Relaxed surfaces of Cu2NiO3 (Pmmn)

Miller indices refer to the conventional cell with roughly a = 4.0 Å, b = 9.3 Å, c = 3.1 Å. A slab's termination, or an adsorbate's site, needn't be the most stable one. Unless it was free, the lattice is the bulk crystal's, which may come from another functional.

A (001) slab (32 Cu, 16 Ni and 48 O atoms), relaxed in r2SCAN+U:
96
Lattice="7.9915 0 0 0 9.3476 0 0 0 27.5889" pbc="T T F"
Ni 1.012 2.337 7.31
O 3.006 2.337 7.329
Ni 5.007 2.337 7.31
O 7.002 2.337 7.329
Cu 3.002 0.812 8.544
Cu 6.998 0.812 8.544
Cu 3.002 3.862 8.544
Cu 6.998 3.862 8.544
O 1.002 0.9 8.671
O 4.997 0.9 8.671
O 1.002 3.774 8.671
O 4.997 3.774 8.671
O 2.999 5.43 9.6
O 6.994 5.43 9.6
Cu 1.003 5.49 9.589
Cu 4.998 5.49 9.589
Cu 1.003 8.532 9.589
Cu 4.998 8.532 9.589
O 2.999 8.591 9.6
O 6.994 8.591 9.6
Ni 1.001 2.337 10.282
Ni 4.996 2.337 10.282
O 3.003 2.337 10.518
O 6.998 2.337 10.518
O 1.007 7.011 10.705
O 5.002 7.011 10.705
Ni 3.009 7.011 11.039
Ni 7.005 7.011 11.039
Cu 3.006 0.782 11.648
Cu 7.002 0.782 11.648
Cu 3.006 3.892 11.648
Cu 7.002 3.892 11.648
O 1.008 0.905 11.847
O 5.003 0.905 11.847
O 1.008 3.769 11.847
O 5.003 3.769 11.847
O 3.003 5.588 12.597
O 6.998 5.588 12.597
O 3.003 8.434 12.597
O 6.998 8.434 12.597
Cu 1.004 5.484 12.765
Cu 5 5.484 12.765
Cu 1.004 8.538 12.765
Cu 5 8.538 12.765
Ni 1.003 2.337 13.381
Ni 4.999 2.337 13.381
O 3.006 2.337 13.685
O 7.002 2.337 13.685
O 1.009 7.011 13.904
O 5.005 7.011 13.904
Ni 3.012 7.011 14.208
Ni 7.008 7.011 14.208
Cu 3.011 0.81 14.824
Cu 7.007 0.81 14.824
Cu 3.011 3.864 14.824
Cu 7.007 3.864 14.824
O 1.013 0.914 14.992
O 5.009 0.914 14.992
O 1.013 3.76 14.992
O 5.009 3.76 14.992
O 3.008 5.579 15.742
O 7.003 5.579 15.742
O 3.008 8.442 15.742
O 7.003 8.442 15.742
Cu 1.009 5.456 15.941
Cu 5.005 5.456 15.941
Cu 1.009 8.566 15.941
Cu 5.005 8.566 15.941
Ni 1.006 2.337 16.55
Ni 5.002 2.337 16.55
O 3.009 2.337 16.884
O 7.005 2.337 16.884
O 1.013 7.011 17.07
O 5.009 7.011 17.07
Ni 3.015 7.011 17.306
Ni 7.011 7.011 17.306
O 1.017 0.756 17.988
Cu 3.013 0.816 18
O 5.012 0.756 17.988
Cu 7.009 0.816 18
O 1.017 3.918 17.988
Cu 3.013 3.858 18
O 5.012 3.918 17.988
Cu 7.009 3.858 18
O 3.014 5.574 18.918
O 7.01 5.574 18.918
O 3.014 8.447 18.918
O 7.01 8.447 18.918
Cu 1.013 5.486 19.045
Cu 5.009 5.486 19.045
Cu 1.013 8.536 19.045
Cu 5.009 8.536 19.045
O 1.009 7.011 20.26
Ni 3.004 7.011 20.279
O 5.005 7.011 20.26
Ni 6.999 7.011 20.279

A (021) slab (32 Cu, 16 Ni and 48 O atoms), relaxed in r2SCAN+U:
96
Lattice="7.9915 0 0 -0.0078 11.2787 0 0 0 23.7856" pbc="T T F"
O 1.009 1.374 7.234
O 5.005 1.374 7.234
Cu 3.017 1.414 7.308
Cu 7.013 1.414 7.308
O 3.002 10.625 7.826
O 6.998 10.625 7.826
Ni 1.004 10.733 7.782
Ni 5 10.733 7.782
Cu 3.004 8.684 7.941
Cu 7 8.684 7.941
Cu 1.004 6.745 7.953
Cu 5 6.745 7.953
O 2.999 6.801 7.985
O 6.995 6.801 7.985
O 1.003 4.88 8.141
O 4.999 4.88 8.141
O 1.004 8.71 8.138
O 5 8.71 8.138
Ni 3.005 4.792 8.383
Ni 7 4.792 8.383
O 2.996 2.765 8.688
O 6.991 2.765 8.688
Cu 1 2.616 8.752
Cu 4.995 2.616 8.752
Cu 2.999 11.181 9.714
Cu 6.994 11.181 9.714
O 0.998 11.009 9.811
O 4.994 11.009 9.811
Ni 0.997 8.974 10.258
Ni 4.992 8.974 10.258
O 2.998 5.016 10.44
O 6.994 5.016 10.44
O 2.999 8.865 10.509
O 6.995 8.865 10.509
O 1.006 3.098 10.619
O 5.002 3.098 10.619
Cu 1 5.015 10.562
Cu 4.996 5.015 10.562
Cu 3.003 6.948 10.582
Cu 6.999 6.948 10.582
O 1.004 6.952 10.84
O 5 6.952 10.84
Ni 3.007 2.944 10.888
Ni 7.003 2.944 10.888
O 3.002 0.892 11.365
O 6.997 0.892 11.365
Cu 1.003 0.747 11.466
Cu 4.999 0.747 11.466
Cu 3.004 9.45 12.32
Cu 7 9.45 12.32
O 1.006 9.305 12.421
O 5.002 9.305 12.421
O 3.003 3.245 12.946
O 6.999 3.245 12.946
Ni 1 7.253 12.897
Ni 4.996 7.253 12.897
Cu 1.004 3.249 13.204
Cu 5 3.249 13.204
Cu 3.008 5.182 13.223
Cu 7.003 5.182 13.223
O 3.001 7.099 13.167
O 6.997 7.099 13.167
O 1.008 1.331 13.276
O 5.004 1.331 13.276
O 1.009 5.181 13.345
O 5.005 5.181 13.345
Ni 3.011 1.223 13.528
Ni 7.007 1.223 13.528
O 3.001 10.467 13.974
O 6.997 10.467 13.974
Cu 1.001 10.295 14.071
Cu 4.997 10.295 14.071
Cu 3.008 7.581 15.034
Cu 7.004 7.581 15.034
O 1.012 7.432 15.098
O 5.008 7.432 15.098
Ni 1.003 5.404 15.403
Ni 4.999 5.404 15.403
O 3.003 1.487 15.648
O 6.999 1.487 15.648
O 3.004 5.317 15.645
O 7 5.317 15.645
Cu 1.004 1.513 15.845
Cu 4.999 1.513 15.845
O 1.008 3.396 15.8
O 5.004 3.396 15.8
Cu 3.003 3.452 15.832
Cu 6.999 3.452 15.832
Ni 2.995 10.743 16.004
Ni 6.991 10.743 16.004
O 0.998 10.851 15.959
O 4.994 10.851 15.959
Cu 0.99 8.783 16.478
Cu 4.986 8.783 16.478
O 2.998 8.823 16.552
O 6.994 8.823 16.552

A (011) slab (32 Cu, 16 Ni and 48 O atoms), relaxed in r2SCAN+U with the first 38 atoms held:
96
Lattice="7.9915 0 0 -0.0039 9.8659 0 0 0 26.5125" pbc="T T F"
O 1.005 8.822 11.139
O 5.001 8.822 11.139
O 2.998 6.872 11.258
O 6.994 6.872 11.258
Cu 1 6.906 11.449
Cu 4.995 6.906 11.449
Cu 3.008 1.813 11.925
Cu 7.004 1.813 11.925
O 1.005 5.094 12.048
O 5 5.094 12.048
O 1.009 1.67 12.055
O 5.005 1.67 12.055
Ni 3.007 4.996 12.338
Ni 7.003 4.996 12.338
Ni 1 9.689 13.05
Ni 4.996 9.689 13.05
O 3.002 3.149 13.332
O 6.998 3.149 13.332
O 3.003 9.591 13.339
O 6.998 9.591 13.339
Cu 1.004 3.007 13.463
Cu 4.999 3.007 13.463
Cu 3.008 7.779 13.939
Cu 7.004 7.779 13.939
O 1.009 7.813 14.129
O 5.005 7.813 14.129
O 3.002 5.863 14.248
O 6.998 5.863 14.248
Cu 1.004 5.897 14.439
Cu 4.999 5.897 14.439
Cu 3.012 0.803 14.914
Cu 7.008 0.803 14.914
O 1.013 0.661 15.045
O 5.009 0.661 15.045
O 1.009 4.085 15.038
O 5.004 4.085 15.038
Ni 3.011 3.987 15.328
Ni 7.007 3.987 15.328
Ni 1.011 1.71 7.303
O 3.006 1.699 7.337
Ni 5.007 1.71 7.303
O 7.002 1.699 7.337
Cu 3 9.726 7.978
Cu 6.995 9.726 7.978
O 0.999 9.78 8.135
O 4.994 9.78 8.135
Cu 1.003 7.822 8.436
Cu 4.998 7.822 8.436
O 2.998 7.893 8.43
O 6.993 7.893 8.43
Cu 3.004 2.814 8.925
Cu 6.999 2.814 8.925
O 1.003 2.664 9.042
O 4.999 2.664 9.042
O 1.002 6.064 9.091
O 4.998 6.064 9.091
Ni 3.004 6.066 9.383
Ni 7 6.066 9.383
Ni 1.001 0.807 10.096
Ni 4.997 0.807 10.096
O 3.003 0.746 10.342
O 6.999 0.746 10.342
O 2.999 4.177 10.277
O 6.994 4.177 10.277
Cu 1 4.129 10.377
Cu 4.996 4.129 10.377
Cu 3.003 8.776 10.905
Cu 6.999 8.776 10.905
Ni 1.003 8.645 16.069
Ni 4.998 8.645 16.069
O 3.01 2.158 16.299
O 7.006 2.158 16.299
O 3.003 8.553 16.39
O 6.999 8.553 16.39
Cu 1.01 1.98 16.46
Cu 5.006 1.98 16.46
O 1.01 6.702 16.899
Cu 3.006 6.739 16.945
O 5.006 6.702 16.899
Cu 7.002 6.739 16.945
O 3.003 4.822 17.282
O 6.999 4.822 17.282
Cu 1.003 4.888 17.443
Cu 4.999 4.888 17.443
O 1.017 9.652 17.918
Cu 3.009 9.668 17.927
O 5.012 9.652 17.918
Cu 7.005 9.668 17.927
O 1.008 3.075 18.09
O 5.004 3.075 18.09
Ni 3.006 2.956 18.185
Ni 7.002 2.956 18.185
O 3.008 1.239 19.238
O 7.003 1.239 19.238
Cu 0.997 1.149 19.253
Cu 4.992 1.149 19.253

A (100) slab (16 Cu, 8 Ni and 24 O atoms), relaxed in r2SCAN+U:
48
Lattice="3.1556 0 0 0 9.3476 0 0 0 28.1329" pbc="T T F"
O 1.519 2.337 7.021
Cu 0.534 0.772 7.09
Cu 0.534 3.902 7.09
O 2.909 5.62 7.097
Ni 1.266 7.011 7.091
O 2.909 8.401 7.097
Ni 1.923 2.337 9.028
O 0.318 0.931 9.098
O 0.318 3.743 9.098
Cu 2.676 5.506 9.061
O 1.516 7.011 9.085
Cu 2.676 8.515 9.061
Cu 0.511 0.821 11.063
O 1.654 2.337 11.057
Cu 0.511 3.853 11.063
O 2.804 5.578 11.078
Ni 1.189 7.011 11.067
O 2.804 8.443 11.078
O 0.367 0.908 13.056
Ni 1.985 2.337 13.063
O 0.367 3.766 13.056
Cu 2.632 5.49 13.075
O 1.481 7.011 13.073
Cu 2.632 8.531 13.075
Cu 0.544 0.816 15.058
O 1.694 2.337 15.06
Cu 0.544 3.858 15.058
O 2.808 5.581 15.077
Ni 1.19 7.011 15.07
O 2.808 8.44 15.077
O 0.371 0.905 17.055
Ni 1.987 2.337 17.066
O 0.371 3.769 17.055
Cu 2.664 5.495 17.07
O 1.521 7.011 17.076
Cu 2.664 8.527 17.07
O 1.66 2.337 19.047
O 2.857 5.604 19.034
O 2.857 8.417 19.034
Cu 0.5 0.833 19.072
Cu 0.5 3.841 19.072
Ni 1.253 7.011 19.105
O 0.266 0.946 21.036
Ni 1.909 2.337 21.042
O 0.266 3.728 21.036
Cu 2.641 5.446 21.043
Cu 2.641 8.575 21.043
O 1.656 7.011 21.112
